Relaxed structures from a DFT study of interstitial H in a stack of amorphous SiO2 between Ru(0001) electrodes with 1.1 more O per nm²

They can include metastable forms and reference structures, such as a clean host or a free molecule. Learned potentials proposed many of the starting structures, and made any amorphous part.

A periodic cell (HO74Ru75Si36), relaxed in r2SCAN:
186
Lattice="9.7515 0 0 0.3751 9.7442 0 0.5397 -0.2174 29.5115" pbc="T T T"
Ru 9.462 0.498 0.041
Ru 7.575 2.508 0.021
Ru 3.098 3.819 0.008
Ru 5.719 4.447 0.026
Ru 1.258 5.755 0.026
Ru 3.796 6.337 0.001
Ru 6.475 7.005 0.039
Ru 9.102 7.689 0.046
Ru 4.596 8.925 0.035
Ru 7.224 9.61 0.048
Ru 1.96 8.369 0.075
Ru 3.83 0.761 2.047
Ru 6.456 1.415 2.038
Ru 1.958 2.713 2.032
Ru 4.583 3.351 2.043
Ru 1.206 0.123 2.089
Ru 9.092 2.053 2.07
Ru 7.208 4.008 2.064
Ru 9.838 4.65 2.07
Ru 2.712 5.298 2.095
Ru 5.342 5.954 2.058
Ru 7.954 6.607 2.072
Ru 0.802 7.232 2.113
Ru 3.477 7.892 2.1
Ru 6.098 8.548 2.088
Ru 8.724 9.198 2.086
Ru 9.465 0.556 4.217
Ru 2.356 1.205 4.21
Ru 4.978 1.843 4.202
Ru 7.592 2.489 4.218
Ru 0.472 3.143 4.222
Ru 3.098 3.784 4.215
Ru 5.721 4.438 4.216
Ru 8.351 5.09 4.213
Ru 1.219 5.73 4.223
Ru 3.859 6.386 4.218
Ru 6.472 7.032 4.232
Ru 9.1 7.686 4.241
Ru 1.97 8.336 4.221
Ru 4.599 8.997 4.214
Ru 7.22 9.645 4.223
Ru 1.224 0.116 6.348
Ru 3.847 0.761 6.358
Ru 6.469 1.41 6.389
Ru 9.102 2.059 6.363
Ru 1.969 2.709 6.359
Ru 4.599 3.353 6.372
Ru 7.221 4.01 6.361
Ru 9.84 4.65 6.366
Ru 2.725 5.307 6.368
Ru 5.336 5.953 6.366
Ru 7.977 6.585 6.356
Ru 0.866 7.258 6.353
Ru 3.475 7.909 6.353
Ru 6.087 8.558 6.355
Ru 8.731 9.21 6.353
Ru 9.485 0.589 8.409
Ru 2.347 1.202 8.416
Ru 4.969 1.853 8.413
Ru 7.587 2.47 8.414
Ru 0.509 3.133 8.418
Ru 3.083 3.807 8.412
Ru 5.696 4.41 8.419
Ru 8.324 5.054 8.442
Ru 1.273 5.718 8.433
Ru 3.847 6.385 8.415
Ru 6.506 7.092 8.412
Ru 9.066 7.715 8.425
Ru 2.015 8.373 8.437
Ru 4.559 8.989 8.411
Ru 7.239 9.656 8.418
H 0.876 7.288 9.428
O 7.753 7.793 10.082
O 8.069 5.163 10.413
Si 8.037 6.583 11.169
O 9.478 6.842 11.9
O 6.8 6.647 12.213
O 5.48 8.916 12.635
O 2.661 0.558 12.87
O 4.249 6.529 13.005
Si 5.655 7.341 13.09
O 1.78 5.625 13.166
Si 0.666 6.828 13.203
O 1.488 8.208 13.38
Si 4.174 0.212 13.46
O 4.928 1.583 13.892
Si 3.256 5.58 13.875
O 3.993 4.132 14.009
Si 2.355 9.357 14.063
O 9.396 6.791 14.463
O 6.15 7.289 14.616
O 0.407 2.739 14.741
O 3.866 9.02 14.66
Si 4.352 2.787 14.849
O 7.954 4.454 14.756
O 1.158 0.362 15.239
O 2.937 6.142 15.368
O 2.972 2.244 15.459
Si 8.665 5.804 15.477
Si 9.025 3.523 15.572
Si 1.44 1.897 15.689
O 5.378 3.021 16.086
Si 6.241 7.23 16.21
O 9.745 4.859 16.254
O 7.683 6.553 16.497
O 8.48 2.526 16.754
Si 3.422 6.533 16.843
O 6.24 8.725 16.801
O 5.049 6.349 16.875
O 1.174 2.299 17.247
O 3.101 8.082 17.209
Si 5.609 2.731 17.673
O 6.281 1.279 17.958
Si 9.522 2.581 18.042
O 2.651 5.68 18.002
Si 6.181 9.509 18.207
O 4.165 2.824 18.402
O 6.566 3.824 18.358
O 9.18 4.01 18.747
Si 3.387 8.65 18.701
O 4.292 -0.134 18.753
O 2.121 9.515 19.129
O 9.562 1.506 19.255
Si 7.704 4.441 19.305
O 7.389 6.021 19.321
O 7.037 8.693 19.299
Si 2.798 5.984 19.611
O 3.688 7.357 19.664
Si 3.623 3.062 19.901
Si 1.177 0.999 19.997
O 2.239 2.233 20.108
Si 7.537 7.411 20.126
O 3.418 4.636 20.218
O 9.102 7.63 20.388
O 1.529 6.332 20.533
O 7.688 3.845 20.814
O 4.787 2.654 20.966
O 0.824 0.378 21.429
Si 10.042 6.83 21.425
O 6.774 7.233 21.55
O 9.352 5.505 22.053
Si 8.474 4.152 22.186
O 3.592 1.031 22.481
Si 4.658 2.249 22.514
O 10.267 7.878 22.64
O 9.401 2.908 22.684
Si 1.276 9.305 22.812
Si 6.694 7.871 23.031
O 7.751 9.131 23.084
O 5.99 1.626 23.175
O 5.219 8.492 23.231
O 7.338 4.346 23.31
O 2.697 8.724 23.3
O 4.151 3.494 23.427
Si 4.044 9.536 23.516
O 0.539 0.702 23.924
Si 6.944 0.641 24.03
Si 9.51 2.114 24.107
O 6.939 6.758 24.186
O 8.059 1.624 24.625
Si 7.059 5.201 24.642
Si 4.199 4.124 24.92
O 3.788 0.521 24.958
O 3.251 5.408 25.082
O 10.105 3.128 25.229
O 6.28 -0.162 25.257
O 5.699 4.601 25.291
O 8.235 4.982 25.72
O 3.63 2.988 25.966
Si 9.634 4.342 26.241
O 0.938 5.579 26.213
Si 3.817 1.432 26.279
O 2.717 7.675 26.306
Si 2.482 6.049 26.364
Si 5.967 -0.192 26.827
O 5.271 1.307 27.073
O 2.728 0.613 27.202
O 5.054 8.567 27.227
Si 3.342 8.664 27.467
O 7.692 9.215 27.573
O 9.479 3.741 27.746
O 3.059 5.464 27.78
Ru 2.829 0.979 29.503
Ru 5.477 1.65 29.48
Ru 0.951 2.948 29.501
Ru 8.883 4.849 29.498
